Relaxed structures from a DFT study of Ti on Ir's site at the 1/2⟨110⟩ 60° dislocation in Ir (Fm-3m)

They can include metastable forms and reference structures, such as a clean host or a free molecule. Learned potentials proposed many of the starting structures, and made any amorphous part.

The defect in the dipole's cell (Ir629Ti), relaxed in PBEsol with the first 417 atoms held:
630
Lattice="41.2196 0 -0.6772 1.2199 26.5685 0.7014 0 0 8.1259" pbc="T T T"
Ir 34.02 0.874 -0.262
Ir 29.19 1.041 -0.292
Ir 24.336 1.26 -0.314
Ir 38.848 0.854 -0.192
Ir 35.643 3.057 -0.193
Ir 30.854 3.17 -0.224
Ir 26.027 3.374 -0.24
Ir 32.51 5.323 -0.163
Ir 27.737 5.492 -0.171
Ir 22.82 5.698 -0.175
Ir 40.429 3.069 -0.131
Ir 37.247 5.254 -0.142
Ir 24.94 7.872 -0.109
Ir 20.484 8.04 -0.073
Ir 26.536 10.019 -0.053
Ir 16.011 7.983 0.024
Ir 21.998 10.23 -0.01
Ir 23.564 12.403 0.025
Ir 17.475 10.246 0.074
Ir 19.005 12.484 0.07
Ir 15.953 14.682 0.139
Ir 20.551 14.695 0.09
Ir 22.118 16.889 0.12
Ir 12.946 10.178 0.213
Ir 14.444 12.432 0.158
Ir 11.351 14.57 0.23
Ir 23.715 19.074 0.159
Ir 25.382 21.24 0.206
Ir 11.497 7.925 0.259
Ir 9.859 12.287 0.304
Ir 27.056 23.379 0.269
Ir 28.732 25.497 0.338
Ir 23.893 25.694 0.313
Ir 8.376 9.992 0.387
Ir 5.27 12.09 0.448
Ir 6.76 14.384 0.36
Ir 2.274 7.549 0.544
Ir 6.922 7.704 0.468
Ir 3.773 9.811 0.503
Ir 2.463 0.949 0.604
Ir 3.997 3.19 0.607
Ir 0.762 5.301 0.563
Ir 5.506 5.436 0.586
Ir 7.292 1.122 0.678
Ir 8.803 3.365 0.669
Ir 10.305 5.602 0.677
Ir 12.145 1.304 0.775
Ir 17.028 1.386 0.948
Ir 13.699 3.519 0.879
Ir 21.9 1.357 1.022
Ir 18.641 3.585 1.041
Ir 36.431 0.846 1.119
Ir 31.609 0.943 1.074
Ir 26.766 1.15 1.052
Ir 33.252 3.097 1.143
Ir 28.447 3.265 1.122
Ir 23.597 3.489 1.104
Ir 15.245 5.711 1.092
Ir 38.034 3.048 1.187
Ir 34.88 5.274 1.2
Ir 39.614 5.263 1.228
Ir 30.131 5.398 1.186
Ir 25.317 5.599 1.183
Ir 20.22 5.746 1.175
Ir 27.206 7.746 1.238
Ir 18.258 8.008 1.315
Ir 22.705 7.995 1.259
Ir 24.265 10.141 1.319
Ir 2.131 25.277 1.271
Ir 19.733 10.259 1.379
Ir 21.284 12.469 1.398
Ir 22.851 14.649 1.43
Ir 5.482 23.209 1.39
Ir 6.988 25.452 1.382
Ir 13.752 7.978 1.495
Ir 15.216 10.219 1.49
Ir 16.726 12.467 1.462
Ir 13.652 14.636 1.533
Ir 18.251 14.704 1.465
Ir 24.428 16.827 1.468
Ir 15.171 16.891 1.512
Ir 19.802 16.921 1.481
Ir 12.038 19.034 1.535
Ir 16.707 19.131 1.51
Ir 21.382 19.122 1.511
Ir 8.789 21.141 1.481
Ir 13.537 21.285 1.504
Ir 18.272 21.353 1.531
Ir 10.291 23.387 1.456
Ir 15.081 23.522 1.514
Ir 11.82 25.629 1.454
Ir 12.154 12.372 1.579
Ir 9.054 14.484 1.645
Ir 10.546 16.768 1.584
Ir 7.398 18.868 1.626
Ir 23.007 21.306 1.554
Ir 24.653 23.467 1.613
Ir 19.867 23.557 1.579
Ir 16.652 25.742 1.564
Ir 21.483 25.749 1.647
Ir 9.222 7.81 1.74
Ir 10.664 10.097 1.656
Ir 7.565 12.187 1.735
Ir 5.95 16.577 1.71
Ir 26.309 25.604 1.682
Ir 6.079 9.893 1.807
Ir 0.049 0.886 1.904
Ir 1.602 3.119 1.934
Ir 3.131 5.362 1.928
Ir 4.603 7.618 1.871
Ir 4.875 1.031 1.997
Ir 6.399 3.274 1.99
Ir 7.892 5.521 1.958
Ir 9.719 1.218 2.072
Ir 11.224 3.461 2.081
Ir 14.583 1.353 2.225
Ir 19.468 1.397 2.347
Ir 16.165 3.555 2.34
Ir 12.782 5.647 2.277
Ir 34.02 0.874 2.447
Ir 29.19 1.041 2.416
Ir 24.336 1.26 2.395
Ir 21.138 3.581 2.435
Ir 38.848 0.854 2.517
Ir 35.643 3.057 2.515
Ir 30.854 3.17 2.485
Ir 26.027 3.374 2.469
Ir 32.51 5.323 2.546
Ir 27.737 5.492 2.538
Ir 17.706 5.741 2.507
Ir 22.82 5.698 2.534
Ir 40.429 3.069 2.577
Ir 37.247 5.254 2.567
Ir 24.94 7.872 2.6
Ir 20.484 8.04 2.636
Ir 16.011 7.983 2.732
Ir 26.536 10.019 2.656
Ir 21.998 10.23 2.698
Ir 23.564 12.403 2.733
Ir 4.559 25.355 2.693
Ir 17.475 10.246 2.783
Ir 19.005 12.484 2.778
Ir 15.953 14.682 2.848
Ir 20.551 14.695 2.799
Ir 17.486 16.921 2.847
Ir 22.118 16.889 2.828
Ir 6.395 21.055 2.807
Ir 11.166 21.22 2.848
Ir 7.888 23.301 2.78
Ir 12.688 23.464 2.837
Ir 9.407 25.544 2.772
Ir 12.946 10.178 2.922
Ir 14.444 12.432 2.867
Ir 11.351 14.57 2.938
Ir 12.857 16.839 2.896
Ir 9.711 18.96 2.923
Ir 14.371 19.093 2.871
Ir 19.045 19.142 2.863
Ir 23.715 19.074 2.867
Ir 25.382 21.24 2.915
Ir 15.905 21.333 2.87
Ir 20.639 21.343 2.898
Ir 17.475 23.554 2.904
Ir 14.233 25.7 2.857
Ir 11.497 7.925 2.968
Ir 9.859 12.287 3.013
Ir 8.244 16.68 2.993
Ir 27.056 23.379 2.977
Ir 22.258 23.529 2.953
Ir 28.732 25.497 3.046
Ir 23.893 25.694 3.022
Ir 19.07 25.762 2.969
Ir 8.376 9.992 3.096
Ir 6.76 14.384 3.069
Ir 6.922 7.704 3.177
Ir 3.773 9.811 3.212
Ir 5.27 12.09 3.156
Ir 2.463 0.949 3.312
Ir 3.997 3.19 3.316
Ir 0.762 5.301 3.272
Ir 5.506 5.436 3.295
Ir 2.274 7.549 3.253
Ir 7.292 1.122 3.386
Ir 8.803 3.365 3.377
Ir 10.305 5.602 3.386
Ir 12.145 1.304 3.484
Ir 13.699 3.519 3.587
Ir 17.028 1.386 3.657
Ir 21.9 1.357 3.731
Ir 18.641 3.585 3.749
Ir 36.431 0.846 3.828
Ir 31.609 0.943 3.783
Ir 26.766 1.15 3.761
Ir 28.447 3.265 3.831
Ir 23.597 3.489 3.813
Ir 15.245 5.711 3.801
Ir 38.034 3.048 3.895
Ir 33.252 3.097 3.852
Ir 34.88 5.274 3.908
Ir 39.614 5.263 3.937
Ir 30.131 5.398 3.894
Ir 25.317 5.599 3.892
Ir 20.22 5.746 3.883
Ir 27.206 7.746 3.947
Ir 18.258 8.008 4.023
Ir 22.705 7.995 3.968
Ir 24.265 10.141 4.028
Ir 2.131 25.277 3.98
Ir 19.733 10.259 4.088
Ir 21.284 12.469 4.106
Ir 22.851 14.649 4.139
Ir 5.482 23.209 4.098
Ir 6.988 25.452 4.091
Ir 13.752 7.978 4.203
Ir 15.216 10.219 4.199
Ir 16.726 12.467 4.17
Ir 13.652 14.636 4.241
Ir 18.251 14.704 4.174
Ir 24.428 16.827 4.177
Ir 15.171 16.891 4.221
Ir 19.802 16.921 4.19
Ir 12.038 19.034 4.244
Ir 16.707 19.132 4.218
Ir 21.382 19.122 4.219
Ir 8.789 21.141 4.19
Ir 13.537 21.285 4.213
Ir 18.272 21.353 4.239
Ir 10.291 23.387 4.164
Ir 15.081 23.522 4.222
Ir 11.82 25.629 4.163
Ir 12.154 12.372 4.288
Ir 10.546 16.768 4.292
Ir 7.398 18.868 4.335
Ir 23.007 21.306 4.263
Ir 24.653 23.467 4.322
Ir 19.867 23.557 4.287
Ir 16.652 25.742 4.273
Ir 9.222 7.81 4.449
Ir 10.664 10.097 4.365
Ir 7.565 12.187 4.444
Ir 9.054 14.484 4.353
Ir 5.95 16.577 4.419
Ir 26.309 25.604 4.39
Ir 21.483 25.749 4.355
Ir 6.079 9.893 4.516
Ir 0.049 0.886 4.613
Ir 1.602 3.119 4.642
Ir 3.131 5.362 4.637
Ir 4.603 7.618 4.579
Ir 4.875 1.031 4.705
Ir 6.399 3.274 4.699
Ir 7.892 5.521 4.667
Ir 9.719 1.218 4.78
Ir 11.224 3.461 4.79
Ir 14.583 1.353 4.933
Ir 16.165 3.555 5.048
Ir 12.782 5.647 4.985
Ir 29.19 1.041 5.125
Ir 24.336 1.26 5.103
Ir 19.468 1.397 5.056
Ir 21.138 3.581 5.144
Ir 34.02 0.874 5.156
Ir 38.848 0.854 5.226
Ir 35.643 3.057 5.224
Ir 30.854 3.17 5.194
Ir 26.027 3.374 5.178
Ir 27.737 5.492 5.246
Ir 17.706 5.741 5.216
Ir 22.82 5.698 5.243
Ir 40.429 3.069 5.286
Ir 32.51 5.323 5.254
Ir 37.247 5.254 5.275
Ir 24.94 7.872 5.308
Ir 20.484 8.04 5.344
Ir 16.011 7.983 5.441
Ir 26.536 10.019 5.365
Ir 21.998 10.23 5.407
Ir 23.564 12.403 5.442
Ir 4.559 25.355 5.402
Ir 17.475 10.246 5.492
Ir 19.005 12.484 5.487
Ir 20.551 14.695 5.508
Ir 22.118 16.889 5.537
Ir 6.395 21.055 5.516
Ir 7.888 23.301 5.489
Ir 12.688 23.464 5.546
Ir 9.407 25.544 5.481
Ir 12.946 10.178 5.63
Ir 14.444 12.432 5.576
Ir 11.351 14.57 5.647
Ir 15.953 14.682 5.556
Ir 12.857 16.839 5.605
Ir 17.486 16.921 5.556
Ir 9.711 18.96 5.631
Ir 14.371 19.093 5.58
Ir 19.045 19.142 5.572
Ir 23.715 19.074 5.576
Ir 11.166 21.22 5.557
Ir 25.382 21.24 5.623
Ir 15.905 21.333 5.579
Ir 20.639 21.343 5.607
Ir 17.475 23.554 5.613
Ir 14.233 25.7 5.565
Ir 11.497 7.925 5.676
Ir 9.859 12.287 5.722
Ir 8.244 16.68 5.702
Ir 27.056 23.379 5.686
Ir 22.258 23.529 5.662
Ir 23.893 25.694 5.73
Ir 19.07 25.762 5.678
Ir 8.376 9.992 5.804
Ir 6.76 14.384 5.778
Ir 28.732 25.497 5.755
Ir 6.922 7.704 5.885
Ir 3.773 9.811 5.921
Ir 5.27 12.09 5.865
Ir 2.463 0.949 6.021
Ir 3.997 3.19 6.024
Ir 0.762 5.301 5.981
Ir 5.506 5.436 6.003
Ir 2.274 7.549 5.961
Ir 7.292 1.122 6.095
Ir 8.803 3.365 6.086
Ir 10.305 5.602 6.094
Ir 12.145 1.304 6.192
Ir 13.699 3.519 6.296
Ir 17.028 1.386 6.366
Ir 21.9 1.357 6.439
Ir 36.431 0.846 6.537
Ir 31.609 0.943 6.492
Ir 26.766 1.15 6.47
Ir 28.447 3.265 6.539
Ir 23.597 3.489 6.521
Ir 18.641 3.585 6.458
Ir 15.245 5.711 6.509
Ir 38.034 3.048 6.604
Ir 33.252 3.097 6.561
Ir 34.88 5.274 6.617
Ir 39.614 5.263 6.645
Ir 30.131 5.398 6.603
Ir 25.317 5.599 6.6
Ir 20.22 5.746 6.592
Ir 27.206 7.746 6.655
Ir 18.258 8.008 6.732
Ir 22.705 7.995 6.677
Ir 24.265 10.141 6.737
Ir 2.131 25.277 6.689
Ir 19.733 10.259 6.796
Ir 21.284 12.469 6.815
Ir 22.851 14.649 6.848
Ir 5.482 23.209 6.807
Ir 6.988 25.452 6.799
Ir 13.752 7.978 6.912
Ir 15.216 10.219 6.908
Ir 16.726 12.467 6.879
Ir 18.251 14.704 6.882
Ir 24.428 16.827 6.886
Ir 15.171 16.891 6.929
Ir 19.802 16.921 6.899
Ir 16.707 19.132 6.927
Ir 21.382 19.122 6.928
Ir 8.789 21.141 6.899
Ir 13.537 21.285 6.922
Ir 18.272 21.353 6.948
Ir 10.291 23.387 6.873
Ir 15.081 23.522 6.931
Ir 11.82 25.629 6.871
Ir 12.154 12.372 6.997
Ir 13.652 14.636 6.95
Ir 10.546 16.768 7.001
Ir 7.398 18.868 7.043
Ir 12.038 19.034 6.952
Ir 23.007 21.306 6.971
Ir 24.653 23.467 7.03
Ir 19.867 23.557 6.996
Ir 16.652 25.742 6.982
Ir 10.664 10.097 7.074
Ir 9.054 14.484 7.062
Ir 5.95 16.577 7.128
Ir 26.309 25.604 7.099
Ir 21.483 25.749 7.064
Ir 9.222 7.81 7.158
Ir 6.079 9.893 7.224
Ir 7.565 12.187 7.153
Ir 0.049 0.886 7.322
Ir 3.131 5.362 7.346
Ir 4.603 7.618 7.288
Ir 4.875 1.031 7.414
Ir 1.602 3.119 7.351
Ir 6.399 3.274 7.407
Ir 7.892 5.521 7.376
Ir 9.719 1.218 7.489
Ir 11.224 3.461 7.498
Ir 14.583 1.353 7.642
Ir 12.782 5.647 7.694
Ir 19.468 1.397 7.765
Ir 16.165 3.555 7.757
Ir 21.138 3.581 7.852
Ir 17.706 5.741 7.925
Ir 4.559 25.355 8.11
Ir 6.395 21.055 8.225
Ir 7.888 23.301 8.198
Ir 9.407 25.544 8.19
Ir 12.857 16.839 8.313
Ir 17.486 16.921 8.265
Ir 9.711 18.96 8.34
Ir 14.371 19.093 8.289
Ir 19.045 19.142 8.28
Ir 11.166 21.22 8.266
Ir 15.905 21.333 8.287
Ir 20.639 21.343 8.316
Ir 12.688 23.464 8.254
Ir 17.475 23.554 8.321
Ir 14.233 25.7 8.274
Ir 8.244 16.68 8.411
Ir 22.258 23.529 8.371
Ir 19.07 25.762 8.387
Ir 34.148 7.5 -0.119
Ir 38.822 7.468 -0.115
Ir 29.503 7.642 -0.119
Ir 35.734 9.699 -0.085
Ir 40.366 9.703 -0.111
Ir 31.116 9.812 -0.073
Ir 37.29 11.908 -0.064
Ir 38.818 14.14 -0.052
Ir 40.339 16.381 -0.074
Ir 41.804 18.628 -0.054
Ir 32.686 11.97 -0.033
Ir 28.117 12.181 -0.007
Ir 34.27 14.167 0.003
Ir 29.709 14.349 0.036
Ti 35.822 16.381 0.033
Ir 25.145 14.571 0.064
Ir 31.285 16.505 0.082
Ir 26.726 16.739 0.107
Ir 32.858 18.641 0.14
Ir 37.321 18.576 0.091
Ir 28.339 18.902 0.157
Ir 35.233 20.87 0.217
Ir 30.18 21.047 0.21
Ir 40.236 20.883 0.266
Ir 36.834 23.017 0.339
Ir 31.901 23.155 0.285
Ir 3.663 16.477 0.446
Ir 38.465 25.215 0.426
Ir 33.596 25.28 0.364
Ir 2.17 14.211 0.517
Ir 41.779 23.073 0.461
Ir 0.669 11.954 0.553
Ir 36.483 7.47 1.238
Ir 41.158 7.497 1.235
Ir 31.819 7.557 1.234
Ir 33.421 9.735 1.277
Ir 38.051 9.681 1.257
Ir 28.818 9.904 1.289
Ir 34.993 11.931 1.307
Ir 39.587 11.918 1.266
Ir 30.399 12.072 1.335
Ir 36.54 14.145 1.323
Ir 41.099 14.164 1.257
Ir 38.071 16.355 1.328
Ir 3.973 20.985 1.345
Ir 25.841 12.299 1.363
Ir 31.985 14.238 1.375
Ir 27.43 14.464 1.405
Ir 33.566 16.399 1.4
Ir 29.01 16.63 1.45
Ir 39.552 18.618 1.402
Ir 35.074 18.568 1.465
Ir 30.616 18.781 1.506
Ir 26.036 19 1.513
Ir 32.65 20.932 1.566
Ir 37.773 20.857 1.585
Ir 27.771 21.152 1.564
Ir 29.473 23.273 1.63
Ir 34.344 23.05 1.657
Ir 39.317 23.04 1.736
Ir 36.028 25.22 1.743
Ir 31.162 25.384 1.703
Ir 4.465 14.287 1.795
Ir 40.909 25.242 1.843
Ir 1.461 9.747 1.895
Ir 2.971 12.011 1.86
Ir 1.386 16.412 1.885
Ir 2.839 18.654 1.853
Ir 1.477 20.937 2.417
Ir 34.148 7.499 2.59
Ir 38.821 7.47 2.595
Ir 29.502 7.64 2.589
Ir 35.733 9.692 2.623
Ir 40.367 9.703 2.597
Ir 31.114 9.81 2.636
Ir 37.295 11.89 2.649
Ir 40.349 16.379 2.64
Ir 32.694 11.985 2.675
Ir 28.117 12.18 2.702
Ir 38.816 14.137 2.661
Ir 34.268 14.165 2.71
Ir 29.708 14.346 2.744
Ir 35.823 16.352 2.709
Ir 41.807 18.632 2.655
Ir 3.046 23.114 2.666
Ir 25.145 14.57 2.773
Ir 31.273 16.51 2.799
Ir 26.728 16.74 2.818
Ir 37.298 18.575 2.79
Ir 32.856 18.642 2.853
Ir 28.337 18.903 2.866
Ir 35.246 20.889 2.936
Ir 30.18 21.047 2.919
Ir 40.235 20.88 2.977
Ir 36.844 23.028 3.049
Ir 31.9 23.155 2.994
Ir 5.106 18.754 3.079
Ir 38.466 25.217 3.133
Ir 33.596 25.28 3.073
Ir 2.171 14.21 3.225
Ir 3.662 16.477 3.157
Ir 41.777 23.073 3.169
Ir 0.67 11.952 3.261
Ir 36.483 7.468 3.947
Ir 41.159 7.497 3.943
Ir 31.819 7.558 3.943
Ir 33.421 9.737 3.984
Ir 38.049 9.688 3.967
Ir 28.818 9.904 3.998
Ir 34.994 11.931 4.018
Ir 39.593 11.915 3.974
Ir 30.401 12.073 4.043
Ir 36.542 14.133 4.047
Ir 41.102 14.156 3.964
Ir 25.84 12.299 4.071
Ir 31.987 14.243 4.084
Ir 27.429 14.465 4.114
Ir 33.56 16.405 4.12
Ir 38.074 16.357 4.052
Ir 39.543 18.612 4.107
Ir 3.972 20.984 4.053
Ir 29.017 16.629 4.16
Ir 35.08 18.573 4.179
Ir 30.613 18.787 4.215
Ir 26.035 19.001 4.222
Ir 32.656 20.938 4.274
Ir 37.765 20.857 4.29
Ir 27.771 21.152 4.273
Ir 29.472 23.273 4.339
Ir 34.352 23.05 4.365
Ir 39.315 23.042 4.445
Ir 31.16 25.385 4.412
Ir 4.465 14.286 4.503
Ir 36.027 25.221 4.452
Ir 1.461 9.747 4.604
Ir 2.971 12.011 4.569
Ir 1.379 16.411 4.596
Ir 2.841 18.653 4.56
Ir 40.907 25.241 4.552
Ir 1.476 20.937 5.124
Ir 34.148 7.499 5.299
Ir 38.821 7.471 5.3
Ir 29.502 7.641 5.297
Ir 35.733 9.692 5.333
Ir 40.367 9.703 5.307
Ir 31.114 9.81 5.344
Ir 37.296 11.888 5.344
Ir 40.351 16.378 5.333
Ir 32.694 11.986 5.387
Ir 28.116 12.18 5.41
Ir 38.819 14.138 5.363
Ir 34.267 14.167 5.425
Ir 41.804 18.633 5.364
Ir 3.046 23.114 5.375
Ir 29.707 14.346 5.454
Ir 25.145 14.57 5.482
Ir 35.818 16.36 5.477
Ir 31.275 16.508 5.494
Ir 26.728 16.739 5.523
Ir 32.86 18.638 5.549
Ir 37.296 18.582 5.518
Ir 28.337 18.902 5.575
Ir 35.239 20.887 5.633
Ir 30.181 21.047 5.628
Ir 40.235 20.884 5.684
Ir 31.901 23.155 5.702
Ir 5.106 18.754 5.788
Ir 36.838 23.028 5.755
Ir 38.463 25.215 5.843
Ir 33.595 25.28 5.781
Ir 2.171 14.21 5.935
Ir 3.662 16.476 5.861
Ir 41.779 23.073 5.879
Ir 0.67 11.952 5.972
Ir 36.483 7.469 6.656
Ir 41.158 7.497 6.652
Ir 31.818 7.557 6.651
Ir 33.421 9.736 6.692
Ir 38.051 9.681 6.678
Ir 28.818 9.904 6.707
Ir 34.994 11.931 6.727
Ir 39.587 11.918 6.683
Ir 41.099 14.164 6.673
Ir 30.398 12.072 6.75
Ir 25.84 12.299 6.78
Ir 36.542 14.135 6.757
Ir 31.985 14.238 6.795
Ir 27.43 14.464 6.823
Ir 33.565 16.402 6.847
Ir 38.066 16.363 6.771
Ir 39.55 18.619 6.812
Ir 3.973 20.985 6.762
Ir 29.01 16.631 6.87
Ir 35.076 18.566 6.91
Ir 30.618 18.781 6.922
Ir 26.036 19 6.931
Ir 32.651 20.932 6.981
Ir 37.765 20.863 6.994
Ir 27.772 21.152 6.981
Ir 29.473 23.273 7.048
Ir 34.344 23.05 7.076
Ir 31.161 25.384 7.12
Ir 4.464 14.287 7.212
Ir 39.317 23.042 7.155
Ir 36.027 25.22 7.162
Ir 1.461 9.747 7.312
Ir 2.971 12.011 7.278
Ir 1.386 16.412 7.306
Ir 2.839 18.654 7.269
Ir 40.908 25.241 7.26
Ir 1.477 20.935 7.834
Ir 3.046 23.114 8.083
Ir 5.105 18.754 8.497
